Relaxed structures: Fm-3m NbN(100) on Pnma Sr2Ge(100)

10 cells of NbN(100) on 2 of Sr2Ge(100), with [021] along [001]; the film is strained by +4.4% and −2.8% in the plane and +0.1% along its normal. The learned potential PET-MAD placed the film on the substrate, for up to three pairs of terminations. DFT then relaxed up to 6 Å on each side of the interface, with the rest of the substrate held and the rest of the film rigid, and the same atoms of each slab alone.

The interface (24 Ge, 60 N, 60 Nb and 48 Sr atoms), relaxed in r2SCAN+rVV10:
192
Lattice="0 9.5694 0 -10.2805 0 0 0 0 50.4" pbc="T T F"
Sr -8.994 7.729 6.836
Sr -3.854 7.729 6.836
Sr -8.996 3.782 7.318
Sr -3.856 3.782 7.318
Ge -6.424 5.863 8.066
Ge -1.284 5.863 8.066
Ge -8.993 0.982 8.54
Ge -3.853 0.982 8.54
Sr -6.422 8.996 9.19
Sr -1.282 8.996 9.19
Sr -6.419 3.115 10.166
Sr -1.279 3.115 10.166
Sr -8.991 6.472 10.528
Sr -3.851 6.472 10.528
Sr -8.996 0.746 11.694
Sr -3.856 0.746 11.694
Ge -6.425 8.595 12.395
Ge -1.285 8.595 12.395
Ge -8.995 3.81 12.452
Ge -3.855 3.81 12.452
Sr -6.425 5.537 13.219
Sr -1.285 5.537 13.219
Sr -6.425 1.677 14.3
Sr -1.285 1.677 14.3
Sr -8.995 7.893 14.602
Sr -3.855 7.893 14.602
Sr -8.995 4.032 15.683
Sr -3.855 4.032 15.683
Ge -6.425 5.759 16.45
Ge -1.285 5.759 16.45
Ge -8.995 0.974 16.507
Ge -3.855 0.974 16.507
Sr -6.425 8.817 17.274
Sr -1.285 8.817 17.274
Sr -6.425 3.108 18.355
Sr -1.285 3.108 18.355
Sr -8.995 6.461 18.657
Sr -3.855 6.461 18.657
Sr -8.995 0.753 19.738
Sr -3.855 0.753 19.738
Ge -6.425 8.595 20.505
Ge -1.285 8.595 20.505
Ge -8.995 3.81 20.562
Ge -3.855 3.81 20.562
Sr -6.425 5.537 21.329
Sr -1.285 5.537 21.329
Sr -6.425 1.677 22.41
Sr -1.285 1.677 22.41
Sr -8.995 7.893 22.712
Sr -3.855 7.893 22.712
Sr -8.995 4.032 23.794
Sr -3.855 4.032 23.794
Ge -8.995 0.974 24.617
Ge -3.855 0.974 24.617
Ge -6.425 5.759 24.56
Ge -1.285 5.759 24.56
Sr -6.423 8.777 25.379
Sr -1.286 8.796 25.38
Sr -6.375 3.103 26.439
Sr -1.327 3.106 26.413
Sr -3.762 6.417 26.831
Sr -9.046 6.393 27.078
Sr -9.02 0.552 27.774
Sr -3.869 0.529 28.005
Ge -1.277 8.462 28.517
Ge -6.48 8.65 28.523
Ge -3.839 3.699 28.81
Ge -9.101 3.716 28.964
Sr -6.103 5.93 29.738
Sr -1.505 5.556 29.82
Sr -1.158 1.814 29.943
Sr -6.691 2.085 30.008
N -3.477 0.697 32.35
N -5.747 6.436 32.293
N -0.658 1.668 32.386
N -7.625 2.561 32.41
N -4.857 3.549 32.361
N -1.534 4.586 32.377
N -2.646 7.333 32.361
N -9.682 8.409 32.445
N -6.671 9.374 32.44
Nb -9.662 3.505 32.516
N -8.779 5.554 32.474
Nb -8.849 0.826 32.627
Nb -2.817 2.791 32.582
Nb -3.716 5.396 32.574
Nb -7.675 7.536 32.632
Nb -4.6 8.379 32.566
Nb -1.502 9.153 32.561
Nb -5.454 1.534 32.727
Nb -6.882 4.505 32.666
Nb -0.497 6.555 32.689
Nb -3.665 0.773 34.615
Nb -0.476 1.566 34.558
Nb -7.805 2.747 34.646
Nb -4.58 3.529 34.63
Nb -1.646 4.666 34.595
Nb -5.762 6.579 34.555
Nb -2.509 7.253 34.613
N -8.61 0.712 34.706
N -2.471 2.618 34.671
N -9.947 3.602 34.656
N -6.554 4.556 34.725
Nb -8.676 5.375 34.681
N -3.777 5.53 34.674
N -0.371 6.438 34.732
N -7.883 7.424 34.71
N -4.49 8.331 34.657
Nb -9.882 8.53 34.696
Nb -6.617 9.214 34.681
N -1.715 9.324 34.669
N -5.793 1.695 34.758
N -3.486 0.695 36.834
N -0.703 1.666 36.824
N -4.773 3.61 36.845
N -1.425 4.525 36.835
N -5.524 6.452 36.812
N -2.749 7.423 36.826
Nb -8.881 0.863 36.916
Nb -5.561 1.572 36.925
N -7.596 2.631 36.856
Nb -2.685 2.733 36.906
Nb -9.72 3.442 36.884
Nb -6.787 4.688 36.912
Nb -3.515 5.385 36.902
N -8.896 5.519 36.876
Nb -0.652 6.579 36.91
Nb -7.606 7.296 36.901
N -9.653 8.357 36.868
Nb -4.748 8.483 36.883
Nb -1.486 9.184 36.902
N -6.85 9.369 36.875
N -8.761 0.724 39.047
Nb -3.621 0.724 39.047
N -5.677 1.681 39.047
Nb -0.536 1.681 39.047
Nb -7.733 2.638 39.047
N -2.592 2.638 39.047
N -9.789 3.595 39.047
Nb -4.649 3.595 39.047
N -6.705 4.552 39.047
Nb -1.565 4.552 39.047
Nb -8.761 5.509 39.047
N -3.621 5.509 39.047
Nb -5.677 6.466 39.047
N -0.536 6.466 39.047
N -7.733 7.423 39.047
Nb -2.592 7.423 39.047
Nb -9.789 8.38 39.047
N -4.649 8.38 39.047
Nb -6.705 9.336 39.047
N -1.565 9.336 39.047
N -3.613 0.718 41.208
N -0.529 1.675 41.208
N -7.726 2.632 41.208
N -4.641 3.589 41.208
N -1.557 4.546 41.208
N -8.754 5.503 41.208
N -5.669 6.46 41.208
N -2.585 7.417 41.208
N -9.782 8.374 41.208
N -6.697 9.331 41.208
Nb -8.752 0.718 41.389
Nb -5.668 1.675 41.389
Nb -2.584 2.632 41.389
Nb -9.78 3.589 41.389
Nb -6.696 4.546 41.389
Nb -3.612 5.503 41.389
Nb -0.527 6.46 41.389
Nb -7.724 7.417 41.389
Nb -4.64 8.373 41.389
Nb -1.556 9.33 41.389
Nb -3.616 0.722 43.309
Nb -0.532 1.679 43.309
Nb -7.729 2.636 43.309
Nb -4.644 3.593 43.309
Nb -1.56 4.55 43.309
Nb -8.757 5.507 43.309
Nb -5.673 6.463 43.309
Nb -2.588 7.42 43.309
Nb -9.785 8.377 43.309
Nb -6.701 9.334 43.309
N -8.755 0.723 43.579
N -5.67 1.679 43.579
N -2.586 2.636 43.579
N -9.783 3.593 43.579
N -6.698 4.55 43.579
N -3.614 5.507 43.579
N -0.53 6.464 43.579
N -7.726 7.421 43.579
N -4.642 8.378 43.579
N -1.558 9.335 43.579

The strained slab of Fm-3m NbN(100) alone (60 N and 60 Nb atoms), relaxed in r2SCAN+rVV10:
120
Lattice="0 9.5694 0 -10.2805 0 0 0 0 25.6" pbc="T T F"
N -3.631 0.652 7.143
N -0.46 1.597 7.146
N -7.742 2.565 7.145
N -4.574 3.511 7.145
N -1.575 4.479 7.145
N -8.684 5.424 7.145
N -5.686 6.393 7.144
N -2.517 7.338 7.146
N -9.799 8.307 7.145
N -6.629 9.252 7.144
Nb -8.667 0.609 7.431
Nb -5.703 1.639 7.431
Nb -2.499 2.523 7.431
Nb -9.817 3.554 7.431
Nb -6.611 4.438 7.431
Nb -3.648 5.467 7.431
Nb -0.442 6.351 7.431
Nb -7.76 7.38 7.431
Nb -4.556 8.266 7.431
Nb -1.593 9.296 7.431
Nb -3.498 0.538 9.426
Nb -0.593 1.716 9.427
Nb -7.61 2.452 9.427
Nb -4.705 3.63 9.426
Nb -1.442 4.365 9.427
Nb -8.818 5.544 9.427
Nb -5.554 6.279 9.426
Nb -2.65 7.458 9.427
Nb -9.666 8.193 9.427
Nb -6.761 9.371 9.426
N -8.882 0.673 9.488
N -5.488 1.581 9.488
N -2.714 2.587 9.488
N -9.6 3.495 9.488
N -6.826 4.501 9.488
N -3.432 5.409 9.488
N -0.658 6.415 9.488
N -7.544 7.323 9.487
N -4.77 8.329 9.488
N -1.376 9.237 9.488
N -3.725 0.665 11.632
N -0.361 1.594 11.632
N -7.837 2.579 11.632
N -4.473 3.507 11.631
N -1.669 4.493 11.632
N -8.585 5.421 11.631
N -5.781 6.407 11.632
N -2.417 7.335 11.632
N -9.893 8.321 11.632
N -6.53 9.249 11.631
Nb -8.627 0.531 11.705
Nb -5.739 1.727 11.703
Nb -2.459 2.445 11.705
Nb -9.851 3.642 11.703
Nb -6.571 4.359 11.705
Nb -3.683 5.555 11.703
Nb -0.403 6.273 11.705
Nb -7.795 7.469 11.703
Nb -4.515 8.187 11.705
Nb -1.627 9.384 11.703
N -8.731 0.653 13.843
Nb -3.591 0.653 13.843
N -5.647 1.61 13.843
Nb -0.507 1.61 13.843
Nb -7.703 2.567 13.843
N -2.563 2.567 13.843
N -9.759 3.524 13.843
Nb -4.619 3.524 13.843
N -6.675 4.481 13.843
Nb -1.535 4.481 13.843
Nb -8.731 5.438 13.843
N -3.591 5.438 13.843
Nb -5.647 6.394 13.843
N -0.507 6.394 13.843
N -7.703 7.351 13.843
Nb -2.563 7.351 13.843
Nb -9.759 8.308 13.843
N -4.619 8.308 13.843
Nb -6.675 9.265 13.843
N -1.535 9.265 13.843
N -3.584 0.647 16.004
N -0.5 1.604 16.004
N -7.696 2.561 16.004
N -4.612 3.518 16.004
N -1.528 4.475 16.004
N -8.724 5.432 16.004
N -5.64 6.389 16.004
N -2.556 7.346 16.004
N -9.752 8.303 16.004
N -6.668 9.26 16.004
Nb -8.722 0.647 16.185
Nb -5.638 1.604 16.185
Nb -2.554 2.561 16.185
Nb -9.75 3.518 16.185
Nb -6.666 4.474 16.185
Nb -3.582 5.431 16.185
Nb -0.498 6.388 16.185
Nb -7.694 7.345 16.185
Nb -4.61 8.302 16.185
Nb -1.526 9.259 16.185
Nb -3.587 0.651 18.106
Nb -0.503 1.607 18.106
Nb -7.699 2.564 18.106
Nb -4.615 3.521 18.106
Nb -1.531 4.478 18.106
Nb -8.727 5.435 18.106
Nb -5.643 6.392 18.106
Nb -2.559 7.349 18.106
Nb -9.755 8.306 18.106
Nb -6.671 9.263 18.106
N -8.725 0.651 18.375
N -5.641 1.608 18.375
N -2.557 2.565 18.375
N -9.753 3.522 18.375
N -6.669 4.479 18.375
N -3.585 5.436 18.375
N -0.501 6.393 18.375
N -7.697 7.35 18.375
N -4.613 8.307 18.375
N -1.529 9.264 18.375
